Relaxed structures: amorphous Al54Hf46 oxynitride with 25% N

A learned potential made each cell by melting and quenching, and DFT then relaxed it at 0 K.

A cell of the glass, with its volume free (Al21Hf18N15O45), relaxed in r2SCAN+rVV10:
99
Lattice="10.6024 0 0 0 10.6024 0 0 0 10.6024" pbc="T T T"
N 4.608 5.742 0.082
Al 8.385 2.166 0.523
Al 0.525 6.727 0.542
Hf 6.345 4.883 0.749
O 10.115 1.62 0.772
Al 8.213 7.045 0.831
Hf 3.69 2.269 0.861
Hf 0.843 3.24 0.857
O 0.142 9.671 0.91
O 4.731 0.581 1.062
N 2.242 7.119 1.148
Al 3.325 5.595 1.344
O 7.849 3.517 1.562
O 9.738 6.566 1.596
O 1.992 1.405 1.72
N 2.62 3.953 1.81
O 6.31 9.392 1.813
O 5.316 3.307 1.913
Al 9.92 0.188 1.98
O 8.185 0.925 2.037
N 7.154 6.232 2.177
O 10.464 3.933 2.521
Al 4.914 10.442 2.664
N 4.222 6.065 2.915
Al 7.499 10.037 2.867
Hf 8.785 5.058 3.017
O 9.051 9.389 3.139
Hf 6.901 2.384 3.197
Hf 2.702 7.528 3.237
O 0.341 0.386 3.431
O 4.131 9.011 3.352
Al 1.979 1.135 3.538
Al 5.892 6.598 3.5
O 3.775 0.881 3.668
Hf 4.04 4.112 3.674
Al 1.151 4.167 3.659
O 6.347 0.416 3.755
O 1.543 5.85 3.802
O 2.283 2.878 4.148
N 8.211 3.414 4.243
O 0.92 8.152 4.162
Al 10.4 9.478 4.258
O 5.403 2.835 4.535
O 6.315 7.923 4.711
O 6.16 5.374 4.783
N 9.291 6.031 4.811
Al 0.445 6.607 5.026
Al 4.797 8.817 5.074
O 3.558 7.585 5.244
O 1.946 0.624 5.36
O 0.578 4.028 5.366
Al 3.723 0.93 5.511
N 3.552 4.722 5.534
Hf 7.639 6.508 5.933
Al 2.251 3.508 6.016
Hf 9.261 3.741 6.013
O 10.12 9.548 5.959
Hf 5.721 3.86 6.311
N 4.659 10.168 6.317
O 3.588 2.329 6.641
O 1.235 6.449 6.64
N 9.642 1.851 6.686
Hf 0.449 0.421 6.801
Hf 3.328 6.361 6.776
N 7.516 4.704 6.94
Al 6.012 0.203 7.393
N 6.527 2.012 7.417
O 8.441 7.492 7.395
O 4.954 5.317 7.61
O 1.733 3.658 7.74
O 9.713 4.706 7.928
O 3.51 8.161 7.921
O 2.232 0.578 8.03
Al 3.555 9.928 8.194
Hf 8.481 1.334 8.262
N 7.437 10.043 8.334
Al 2.738 2.321 8.391
Hf 0.75 5.53 8.462
N 10.199 10.539 8.716
Al 8.076 4.567 8.8
O 2.815 5.835 8.835
Hf 9.016 8.774 8.758
O 4.958 0.26 8.906
Al 5.827 2.246 9.14
Al 4.411 4.746 9.183
N 4.13 2.907 9.483
O 8.8 2.953 9.523
O 6.403 3.968 9.482
O 0.101 7.282 9.469
Hf 3.441 7.59 9.934
O 2.642 9.515 9.875
O 1.82 2.128 10.013
O 5.194 8.362 10.085
Hf 1.077 0.134 10.173
O 7.91 5.776 10.192
O 6.999 1.37 10.267
Hf 6.303 9.891 10.375
O 0.667 4.968 10.48
O 8.077 8.588 10.572

A cell of the glass, with its volume free (Al21Hf18N15O45), relaxed in r2SCAN+rVV10:
99
Lattice="10.5314 0 0 0 10.5314 0 0 0 10.5314" pbc="T T T"
O 3.071 8.044 0.111
Hf 9.308 9.943 0.067
N 4.255 4.347 0.167
Al 8.541 4.305 0.324
O 6.421 7.103 0.416
Al 1.676 9.148 0.432
Al 0.566 5.22 0.504
Hf 1.353 2.142 0.696
Al 6.185 0.557 0.756
Hf 4.911 8.521 0.807
Al 5.63 5.542 0.866
O 9.379 5.74 0.941
N 7.834 10.477 1.251
N 0.023 9.014 1.379
O 5.891 2.218 1.506
O 8.521 3.117 1.647
O 2.978 2.336 1.698
N 1.235 6.39 1.722
N 4.93 10.213 1.815
O 0.509 3.821 1.866
Al 3.901 3.801 1.915
O 4.396 6.81 1.882
Al 10.02 7.215 1.997
Al 2.697 7.321 2.146
O 0.185 1.313 2.197
O 2.418 9.107 2.25
O 8.345 7.873 2.52
N 5.535 4.635 2.577
Al 9.799 2.716 2.874
Al 7.969 9.626 2.888
Hf 6.911 3.2 2.964
Hf 0.88 10.138 3.119
O 3.08 4.684 3.208
Hf 1.145 5.072 3.495
Al 4.595 5.961 3.616
Hf 4.642 0.278 3.664
O 8.102 4.866 3.691
Al 7.912 6.629 3.673
O 10.137 6.514 3.791
O 3.032 7.069 3.895
O 6.16 6.909 4.015
O 9.458 9.971 3.958
N 6.599 10.161 4.053
O 2.303 0.835 4.161
N 8.34 2.285 4.326
O 10.526 3.535 4.325
O 5.484 2.158 4.451
O 1.114 8.891 4.741
Al 8.742 3.936 5.116
Al 2.718 8.29 5.085
O 4.023 9.484 5.192
Hf 7.23 0.92 5.378
O 8.303 7.126 5.361
O 1.136 5.604 5.585
N 4.57 5.584 5.584
Al 9.981 6.354 5.673
O 2.9 3.576 5.791
Hf 1.812 1.866 5.865
Hf 4.941 3.639 5.899
Hf 9.952 9.354 5.862
O 6.958 4.369 5.964
Hf 6.359 6.623 6.023
Al 2.794 5.557 6.238
O 9.397 4.85 6.578
O 2.771 7.405 6.566
O 8.464 10.457 6.686
N 0.537 0.248 6.754
O 5.61 0.633 6.812
Al 4.734 9.62 6.841
O 10.226 7.625 6.942
O 0.411 2.79 7.137
O 5.924 8.319 7.073
O 2.951 1.313 7.332
O 7.612 2.214 7.585
Hf 9.58 1.435 7.765
O 7.363 6.263 7.839
N 5.274 3.567 7.98
Al 5.9 1.793 8.072
Hf 7.498 4.295 8.117
Hf 0.597 4.523 8.146
N 2.555 5.29 8.082
O 3.502 9.364 8.077
Hf 1.815 0.036 8.472
Hf 2.813 7.446 8.585
Al 10.212 7.686 8.718
Al 4.141 4.835 8.923
O 4.738 6.616 8.913
Hf 6.677 7.746 9.041
N 1.108 8.715 9.142
O 9.23 3.88 9.173
O 0.217 6.143 9.336
O 8.681 8.411 9.309
N 10.287 0.926 9.534
O 5.835 1.481 9.752
O 5.853 9.402 9.8
O 1.18 3.794 9.997
N 6.872 4.466 10.199
O 2.15 0.336 10.508
Al 5.643 3.113 10.466

A cell of the glass, with its volume free (Al21Hf18N15O45), relaxed in r2SCAN+rVV10:
99
Lattice="10.5593 0 0 0 10.5593 0 0 0 10.5593" pbc="T T T"
O 0.068 1.825 0.054
O 10.383 4.724 0.12
O 3.317 1.506 0.234
O 5.208 9.084 0.287
O 8.247 2.452 0.357
O 2.723 7.557 0.433
Al 5.892 0.006 0.918
Al 9.072 1.026 1.018
Hf 3.827 3.373 1.012
Al 1.316 4.673 1.044
Hf 9.388 8.695 1.14
Hf 1.603 0.807 1.278
O 6.827 5.246 1.427
Hf 4.509 7.391 1.449
O 7.638 10.405 1.442
Al 7.543 6.777 1.682
O 1.795 3.077 1.824
Al 1.704 7.636 1.904
N 4.253 5.399 2.059
O 0.708 9.074 2.155
O 6.368 7.957 2.269
O 10.282 0.94 2.41
N 1.297 5.905 2.424
N 9.107 6.892 2.467
O 5.513 0.079 2.671
O 4.843 2.796 2.658
N 3.27 7.918 3.006
Al 6.992 9.557 2.963
N 2.541 0.603 3.139
Hf 6.05 4.523 3.209
Al 10.196 5.665 3.217
O 8.815 9.244 3.165
O 10.009 3.877 3.312
O 7.441 3.304 3.715
Hf 3.032 5.858 3.712
Hf 4.387 1.241 3.929
Hf 1.068 2.67 3.957
Al 2.979 9.463 3.952
Hf 0.008 10.008 4.029
O 2.532 3.967 4.311
O 6.957 6.065 4.267
Hf 8.371 7.577 4.645
O 6.796 9.012 4.582
Al 8.84 3.443 4.812
O 4.719 4.992 4.818
O 9.972 6.303 4.918
O 1.558 9.064 4.939
O 0.212 1.117 5.057
N 4.229 10.061 5.262
O 5.233 2.334 5.504
O 2.08 6.438 5.472
O 8.446 1.819 5.603
O 9.327 9.365 5.573
N 0.03 3.689 5.693
N 2.517 1.931 5.888
Hf 3.638 3.669 6.128
O 7.623 4.152 6.233
Hf 5.972 5.838 6.243
Al 6.824 2.22 6.281
Hf 5.896 8.958 6.336
Al 8.734 0.242 6.419
Hf 0.564 5.502 6.492
O 7.326 7.395 6.483
Al 3.387 0.501 6.596
N 4.59 7.389 6.609
Hf 2.687 8.105 6.583
O 6.895 0.268 6.654
Hf 0.593 2.107 6.924
O 2.152 4.425 7.416
N 4.838 4.671 7.541
O 2.56 9.865 7.597
O 9.931 0.518 7.706
O 9.797 6.202 7.784
Al 8.157 3.745 7.88
O 4.37 0.895 8.069
N 7.018 2.293 8.12
O 9.818 3.22 8.302
N 2.046 7.148 8.257
Al 6.131 0.617 8.375
O 6.234 9.311 8.419
O 1.593 1.596 8.579
Hf 3.372 5.587 8.657
Al 2.923 0.568 9.172
Al 0.224 0.463 9.305
N 7.857 4.696 9.412
Hf 9.319 6.215 9.637
Al 1.672 8.231 9.719
Al 6.275 8.171 9.732
Al 6.795 2.641 9.884
O 5.271 6.601 9.89
O 6.048 1.046 10.148
Al 9.651 3.237 10.076
N 1.68 10.055 10.129
Al 6.343 5.209 10.261
O 5.431 3.686 10.381
O 2.663 4.654 10.382
O 9.516 10.249 10.394
N 7.878 7.543 10.504
O 0.132 7.603 10.496

A cell of the glass, with its volume free (Al21Hf18N15O45), relaxed in r2SCAN+rVV10:
99
Lattice="10.5251 0 0 0 10.5251 0 0 0 10.5251" pbc="T T T"
O 5.163 3.025 0.07
O 0.191 7.452 0.107
O 9.607 4.897 0.251
Al 1.719 9.074 0.378
N 5.908 0.068 0.472
N 8.456 2.11 0.566
O 3.122 10.222 0.566
N 8.133 7.543 0.869
Hf 9.36 9.16 0.917
Al 1.304 6.348 1.037
O 6.06 4.984 1.178
O 0.723 3.018 1.303
Al 7.256 1.017 1.417
Hf 1.905 1.317 1.444
O 2.349 7.719 1.47
Hf 9.341 3.559 1.683
Al 4.56 10.339 1.708
O 3.918 1.559 1.822
O 0.783 9.983 1.754
O 3.23 4.322 2.018
Hf 4.956 3.5 2.161
Hf 7.086 6.417 2.199
O 8.228 10.252 2.231
O 6.393 1.895 2.747
O 0.976 5.735 2.673
O 9.889 8.352 2.945
N 8.642 5.365 2.983
Al 3.038 8.022 3.025
N 4.253 9.429 3.239
Al 2.483 5.029 3.397
O 6.735 7.936 3.538
Al 0.497 9.863 3.538
N 1.498 1.044 3.569
O 9.548 2.954 3.632
O 6.125 4.904 3.714
N 3.531 6.498 3.949
Hf 10.085 6.45 4.047
Hf 8.334 9.193 4.109
O 4.422 2.94 4.245
Al 0.617 2.49 4.288
N 1.769 8.727 4.293
Al 5.789 1.82 4.416
O 1.856 3.778 4.528
Hf 7.991 4.182 4.655
Hf 2.92 10.464 4.666
O 9.724 0.042 4.765
Hf 5.472 8.832 4.975
O 4.964 0.485 5.247
Al 5.275 5.444 5.168
O 7.223 2.304 5.319
O 9.205 7.813 5.316
O 7.111 9.74 5.528
Hf 2.619 7.236 5.645
Al 3.25 3.22 5.742
N 9.296 5.166 5.753
O 0.85 6.347 5.753
O 5.574 7.033 5.941
O 0.042 2.407 5.981
O 3.795 5.015 6.01
O 2.7 1.368 6.169
N 3.666 9.028 6.206
Al 9.539 1.01 6.306
O 6.56 4.67 6.316
Al 9.73 6.919 6.806
O 4.657 2.649 6.859
Al 4.393 0.865 6.989
Hf 0.225 4.208 7.045
Hf 6.631 2.643 7.305
O 0.147 0.277 7.448
N 2.184 3.67 7.396
O 8.435 1.625 7.592
O 2.755 6.681 7.722
Al 3.422 4.975 7.769
Hf 6.356 6.605 7.849
O 8.263 7.105 7.818
O 0.17 8.13 7.852
Hf 1.599 1.698 8.084
Hf 3.738 8.739 8.233
N 5.786 0.852 8.308
O 10.449 5.816 8.266
O 3.268 0.245 8.362
N 5.655 8.374 8.649
Al 10.055 9.61 8.557
O 4.916 5.108 8.659
N 10.499 3.004 8.798
Al 1.259 6.932 8.87
O 7.304 3.467 8.98
Al 8.782 2.454 9.277
Al 6.586 9.903 9.279
O 8.428 9.65 9.418
O 2.336 8.203 9.517
O 7.07 5.836 9.587
Hf 8.904 6.461 9.8
Hf 4.386 1.315 9.948
Al 6.043 4.443 9.95
N 2.371 2.163 9.98
O 0.376 9.976 10.022
Al 1.176 3.649 10.142
O 1.741 5.387 10.133
